Relaxed structures: Ag2TeI6

Sheets with different numbers of (0001) layers were taken from layered Ag2TeI6, stacked as in the bulk. Indices refer to the conventional cell of the ordered crystal (P-31m). Each sheet stands free in vacuum, and its atoms and in-plane lattice relaxed.

Ag2TeI6 (P-31m), relaxed in rVV10 (our DFT code):
{"group": "P-31m", "cell": {"a": 7.485, "c": 6.752}, "sites": [["Ag", "2c", "1/3", "2/3", 0], ["I", "6k", 0, 0.3303, 0.2612], ["Te", "1a", 0, 0, 0]]}

Ag2TeI6 (P-31m), relaxed in r2SCAN+D3(BJ) (our DFT code):
{"group": "P-31m", "cell": {"a": 7.388, "c": 6.901}, "sites": [["Ag", "2c", "1/3", "2/3", 0], ["I", "6k", 0, 0.3265, 0.2513], ["Te", "1a", 0, 0, 0]]}

A sheet of Ag2TeI6 (P-31m), 1 layer, relaxed in HSE06+D3 (VASP):
9
Lattice="7.4426 0 0 -3.7213 6.4455 0 0 0 16.5272" pbc="T T F"
I 2.38 0 6.536
I -1.19 2.061 6.536
I 2.531 4.385 6.536
Te 0 0 8.264
Ag 3.721 2.149 8.264
Ag 0 4.297 8.264
I 5.063 0 9.991
I 1.19 2.061 9.991
I -2.531 4.385 9.991

A sheet of Ag2TeI6 (P-31m), 1 layer, relaxed in rVV10 (our DFT code):
9
Lattice="7.4697 0 0 -3.7348 6.4689 0 0 0 16.5272" pbc="T T F"
I 2.443 0 6.489
I -1.222 2.116 6.489
I 2.513 4.353 6.489
Te 0 0 8.264
Ag 3.735 2.156 8.264
Ag 0 4.313 8.264
I 5.026 0 10.038
I 1.222 2.116 10.038
I -2.513 4.353 10.038

A sheet of Ag2TeI6 (P-31m), 1 layer, relaxed in r2SCAN+D3(BJ) (our DFT code):
9
Lattice="7.4051 0 0 -3.7025 6.413 0 0 0 16.5272" pbc="T T F"
I 2.405 0 6.525
I -1.202 2.083 6.525
I 2.5 4.33 6.525
Te 0 0 8.264
Ag 3.703 2.138 8.264
Ag 0 4.275 8.264
I 5 0 10.003
I 1.202 2.083 10.003
I -2.5 4.33 10.003

A sheet of Ag2TeI6 (P-31m), 2 layers, relaxed in HSE06+D3 (VASP):
18
Lattice="7.4413 0 0 -3.7206 6.4443 0 0 0 23.2857" pbc="T T F"
I 2.379 0 6.383
I -1.19 2.061 6.383
I 2.531 4.384 6.383
Te 0 0 8.091
Ag 3.721 2.148 8.166
Ag 0 4.296 8.166
I 5.055 0 9.83
I 1.193 2.066 9.83
I -2.528 4.378 9.83
I 2.386 0 13.455
I -1.193 2.066 13.455
I 2.528 4.378 13.455
Ag 3.721 2.148 15.119
Ag 0 4.296 15.119
Te 0 0 15.195
I 5.062 0 16.902
I 1.19 2.061 16.902
I -2.531 4.384 16.902

A sheet of Ag2TeI6 (P-31m), 2 layers, relaxed in rVV10 (our DFT code):
18
Lattice="7.474 0 0 -3.737 6.4726 0 0 0 23.2857" pbc="T T F"
I 2.437 0 6.472
I -1.219 2.111 6.472
I 2.518 4.362 6.472
Ag 3.737 2.158 8.237
Ag 0 4.315 8.237
Te 0 0 8.259
I 5.001 0 10.014
I 1.236 2.141 10.014
I -2.501 4.331 10.014
I 2.473 0 13.271
I -1.236 2.141 13.271
I 2.501 4.331 13.271
Te 0 0 15.026
Ag 3.737 2.158 15.049
Ag 0 4.315 15.049
I 5.037 0 16.814
I 1.219 2.111 16.814
I -2.518 4.362 16.814

A sheet of Ag2TeI6 (P-31m), 2 layers, relaxed in r2SCAN+D3(BJ) (our DFT code):
18
Lattice="7.3977 0 0 -3.6988 6.4066 0 0 0 23.2857" pbc="T T F"
I 2.401 0 6.447
I -1.2 2.079 6.447
I 2.499 4.328 6.447
Te 0 0 8.185
Ag 3.699 2.136 8.203
Ag 0 4.271 8.203
I 4.981 0 9.921
I 1.208 2.093 9.921
I -2.491 4.314 9.921
I 2.416 0 13.364
I -1.208 2.093 13.364
I 2.491 4.314 13.364
Te 0 0 15.101
Ag 3.699 2.136 15.083
Ag 0 4.271 15.083
I 4.997 0 16.839
I 1.2 2.079 16.839
I -2.499 4.328 16.839

A sheet of Ag2TeI6 (P-31m), 4 layers, relaxed in HSE06+D3 (VASP):
36
Lattice="7.4397 0 0 -3.7199 6.443 0 0 0 36.8026" pbc="T T F"
I 2.38 0 6.081
I -1.19 2.061 6.081
I 2.53 4.382 6.081
Te 0 0 7.781
Ag 3.72 2.148 7.891
Ag 0 4.295 7.891
I 5.056 0 9.53
I 1.192 2.064 9.53
I -2.528 4.379 9.53
I 2.387 0 13.157
I -1.194 2.067 13.157
I 2.526 4.376 13.157
Te 0 0 14.872
Ag 3.72 2.148 14.882
Ag 0 4.295 14.882
I 5.053 0 16.592
I 1.193 2.067 16.592
I -2.526 4.376 16.592
I 2.387 0 20.21
I -1.193 2.067 20.21
I 2.526 4.376 20.21
Te 0 0 21.931
Ag 3.72 2.148 21.92
Ag 0 4.295 21.92
I 5.053 0 23.646
I 1.194 2.067 23.646
I -2.526 4.376 23.646
I 2.384 0 27.272
I -1.192 2.064 27.272
I 2.528 4.379 27.272
Ag 3.72 2.148 28.911
Ag 0 4.295 28.911
Te 0 0 29.022
I 5.06 0 30.721
I 1.19 2.061 30.721
I -2.53 4.382 30.721

A sheet of Ag2TeI6 (P-31m), 4 layers, relaxed in rVV10 (our DFT code):
36
Lattice="7.4767 0 0 -3.7383 6.475 0 0 0 36.8026" pbc="T T F"
I 2.438 0 6.451
I -1.219 2.111 6.451
I 2.519 4.364 6.451
Te 0 0 8.239
Ag 3.738 2.158 8.215
Ag 0 4.317 8.215
I 5.002 0 9.992
I 1.237 2.143 9.992
I -2.501 4.332 9.992
I 2.467 0 13.243
I -1.233 2.136 13.243
I 2.505 4.339 13.243
Te 0 0 15.012
Ag 3.738 2.158 15.009
Ag 0 4.317 15.009
I 5.008 0 16.778
I 1.234 2.138 16.778
I -2.504 4.337 16.778
I 2.469 0 20.024
I -1.234 2.138 20.024
I 2.504 4.337 20.024
Te 0 0 21.791
Ag 3.738 2.158 21.793
Ag 0 4.317 21.793
I 5.01 0 23.559
I 1.233 2.136 23.559
I -2.505 4.339 23.559
I 2.475 0 26.81
I -1.237 2.143 26.81
I 2.501 4.332 26.81
Te 0 0 28.564
Ag 3.738 2.158 28.588
Ag 0 4.317 28.588
I 5.039 0 30.351
I 1.219 2.111 30.351
I -2.519 4.364 30.351

A sheet of Ag2TeI6 (P-31m), 4 layers, relaxed in r2SCAN+D3(BJ) (our DFT code):
36
Lattice="7.3995 0 0 -3.6997 6.4082 0 0 0 36.8026" pbc="T T F"
I 2.402 0 6.41
I -1.201 2.08 6.41
I 2.499 4.328 6.41
Te 0 0 8.143
Ag 3.7 2.136 8.171
Ag 0 4.272 8.171
I 4.982 0 9.879
I 1.209 2.094 9.879
I -2.491 4.315 9.879
I 2.417 0 13.264
I -1.208 2.093 13.264
I 2.491 4.315 13.264
Te 0 0 14.991
Ag 3.7 2.136 14.995
Ag 0 4.272 14.995
I 4.982 0 16.72
I 1.209 2.094 16.72
I -2.491 4.314 16.72
I 2.418 0 20.083
I -1.209 2.094 20.083
I 2.491 4.314 20.083
Te 0 0 21.811
Ag 3.7 2.136 21.807
Ag 0 4.272 21.807
I 4.983 0 23.539
I 1.208 2.093 23.539
I -2.491 4.315 23.539
I 2.417 0 26.923
I -1.209 2.094 26.923
I 2.491 4.315 26.923
Ag 3.7 2.136 28.632
Ag 0 4.272 28.632
Te 0 0 28.659
I 4.998 0 30.393
I 1.201 2.08 30.393
I -2.499 4.328 30.393
